Relaxed crystal structures

Sr4FePtO8 (Cmmm), relaxed in HSE06:
{"group": "Cmmm", "cell": {"a": 5.535, "b": 12.325, "c": 5.545}, "sites": [["Sr", "4i", 0, 0.358, 0], ["Sr", "4j", 0, 0.1417, 0.5], ["Fe", "2a", 0, 0, 0], ["Pt", "2c", 0.5, 0, 0.5], ["O", "4i", 0, 0.1517, 0], ["O", "4j", 0, 0.3358, 0.5], ["O", "8o", 0.2486, 0, 0.2451]]}

Fe9O10 (P-1), relaxed in HSE06:
{"group": "P-1", "cell": {"a": 5.224, "b": 6.067, "c": 6.815, "alpha": 103.55, "beta": 97.16, "gamma": 107.59}, "sites": [["Fe", "1a", 0, 0, 0], ["Fe", "2i", 0.1956, 0.8909, 0.388], ["Fe", "2i", 0.1977, 0.4046, 0.3811], ["Fe", "2i", 0.3663, 0.7893, 0.8033], ["Fe", "2i", 0.4165, 0.3049, 0.8007], ["O", "2i", 0.1089, 0.9472, 0.7039], ["O", "2i", 0.1201, 0.4395, 0.6777], ["O", "2i", 0.3179, 0.328, 0.1106], ["O", "2i", 0.3307, 0.8652, 0.0979], ["O", "2i", 0.4967, 0.2355, 0.4815]]}

Fe15O16 (P1), relaxed in HSE06:
{"group": "P1", "cell": {"a": 6.091, "b": 6.096, "c": 8.652, "alpha": 90.03, "beta": 89.68, "gamma": 90.54}, "sites": [["Fe", "1a", 0, 0, 0], ["Fe", "1a", 0.005, 0.4971, 0.0021], ["Fe", "1a", 0.0097, 0.4943, 0.4961], ["Fe", "1a", 0.0117, 0.9966, 0.5035], ["Fe", "1a", 0.2612, 0.2418, 0.7508], ["Fe", "1a", 0.2619, 0.7502, 0.7459], ["Fe", "1a", 0.2669, 0.7521, 0.26], ["Fe", "1a", 0.2586, 0.242, 0.2623], ["Fe", "1a", 0.5115, 0.4996, 0.5084], ["Fe", "1a", 0.5029, 0.4977, 1.005], ["Fe", "1a", 0.5096, -0.0012, 0.0055], ["Fe", "1a", 0.7445, 0.2438, 0.7434], ["Fe", "1a", 0.7504, 0.2402, 0.259], ["Fe", "1a", 0.7503, 0.753, 0.2599], ["Fe", "1a", 0.7531, 0.7503, 0.7475], ["O", "1a", 0.0016, 0.0205, 0.2552], ["O", "1a", -0.0162, 0.4969, 0.7431], ["O", "1a", -0.0078, 1.0111, 0.7508], ["O", "1a", 0.0238, 0.5117, 0.2629], ["O", "1a", 0.2293, 0.7414, 0.5132], ["O", "1a", 0.2573, 0.7255, -0.0122], ["O", "1a", 0.2509, 0.2777, 0.5144], ["O", "1a", 0.2441, 0.2354, 0.9909], ["O", "1a", 0.4921, 0.9869, 0.2348], ["O", "1a", 0.5176, 0.4862, 0.7536], ["O", "1a", 0.5096, 0.4721, 0.2557], ["O", "1a", 0.5269, 0.9982, 0.7711], ["O", "1a", 0.7706, 0.7555, 0.018], ["O", "1a", 0.7559, 0.2702, -0.0079], ["O", "1a", 0.7655, 0.7148, 0.4937], ["O", "1a", 0.7842, 0.2514, 0.5132]]}

Fe11O12 (P-1), relaxed in HSE06:
{"group": "P-1", "cell": {"a": 5.993, "b": 6.824, "c": 6.751, "alpha": 71.04, "beta": 63.76, "gamma": 77.96}, "sites": [["Fe", "1a", 0, 0, 0], ["Fe", "2i", 0.0781, 0.3269, 0.1758], ["Fe", "2i", 0.1793, 0.6788, 0.3203], ["Fe", "2i", 0.2661, 1.026, 0.4583], ["Fe", "2i", 0.3367, 0.3296, 0.6879], ["Fe", "2i", 0.4256, 0.6881, 0.8281], ["O", "2i", 0.0531, 0.6678, 0.0756], ["O", "2i", 0.1056, 0.9881, 0.2762], ["O", "2i", 0.218, 0.3487, 0.4211], ["O", "2i", 0.2896, 0.6766, 0.5917], ["O", "2i", 0.3593, 1.0018, 0.7311], ["O", "2i", 0.4378, 0.355, 0.9289]]}

Sr2FePtO6 (R-3), relaxed in HSE06:
{"group": "R-3", "cell": {"a": 5.567, "c": 13.521}, "sites": [["Sr", "6c", 0, 0, 0.251], ["Fe", "3a", 0, 0, 0], ["Pt", "3b", 0, 0, 0.5], ["O", "18f", 0.0042, 0.4578, 0.2502]]}

Sr8Fe8O23 (I4/mmm), relaxed in HSE06:
{"group": "I4/mmm", "cell": {"a": 10.882, "c": 7.694}, "sites": [["Sr", "8i", 0.2507, 0, 0], ["Sr", "8j", 0.2421, 0.5, 0], ["Fe", "4d", 0, 0.5, 0.25], ["Fe", "4e", 0, 0, 0.2453], ["Fe", "8f", 0.25, 0.25, 0.25], ["O", "2a", 0, 0, 0], ["O", "4c", 0, 0.5, 0], ["O", "8h", 0.2386, 0.2386, 0], ["O", "16k", 0.1214, 0.6214, 0.25], ["O", "16m", 0.1181, 0.1181, 0.2782]]}

SrFeO3 (Pm-3m), relaxed in HSE06:
{"group": "Pm-3m", "cell": {"a": 3.835}, "sites": [["Sr", "1a", 0, 0, 0], ["Fe", "1b", 0.5, 0.5, 0.5], ["O", "3c", 0, 0.5, 0.5]]}

Fe15O16 (P1), relaxed in r2SCAN+U:
{"group": "P1", "cell": {"a": 6.137, "b": 6.112, "c": 8.655, "alpha": 89.69, "beta": 89.45, "gamma": 89.4}, "sites": [["Fe", "1a", 0, 0, 0], ["Fe", "1a", 0.0021, 0.4991, -0.0016], ["Fe", "1a", 0.0013, 0.4975, 0.5029], ["Fe", "1a", 0.0023, 0.9942, 0.4985], ["Fe", "1a", 0.2559, 0.2402, 0.7422], ["Fe", "1a", 0.2621, 0.7542, 0.7443], ["Fe", "1a", 0.2563, 0.7499, 0.2542], ["Fe", "1a", 0.2554, 0.2409, 0.2558], ["Fe", "1a", 0.5017, 0.4885, 0.4983], ["Fe", "1a", 0.5004, 0.4983, 0.0003], ["Fe", "1a", 0.5015, 0.9965, -0.0017], ["Fe", "1a", 0.7449, 0.2415, 0.7449], ["Fe", "1a", 0.7453, 0.2402, 0.2537], ["Fe", "1a", 0.7433, 0.7535, 0.2574], ["Fe", "1a", 0.75, 0.7488, 0.7428], ["O", "1a", -0.0129, 0.0095, 0.2507], ["O", "1a", 0.9827, 0.4833, 0.7431], ["O", "1a", 0.9821, -0.002, 0.749], ["O", "1a", 0.0293, 0.5004, 0.2598], ["O", "1a", 0.2202, 0.7378, 0.5128], ["O", "1a", 0.2619, 0.7347, 0.9822], ["O", "1a", 0.2446, 0.2744, 0.5092], ["O", "1a", 0.228, 0.2473, 0.9863], ["O", "1a", 0.4762, 0.9918, 0.2294], ["O", "1a", 0.52, 0.4946, 0.7472], ["O", "1a", 0.5145, 0.4825, 0.2491], ["O", "1a", 0.5176, 1.0088, 0.7647], ["O", "1a", 0.774, 0.7473, 0.0121], ["O", "1a", 0.7419, 0.2595, 0.9878], ["O", "1a", 0.7562, 0.7139, 0.4894], ["O", "1a", 0.7814, 0.2522, 0.5088]]}
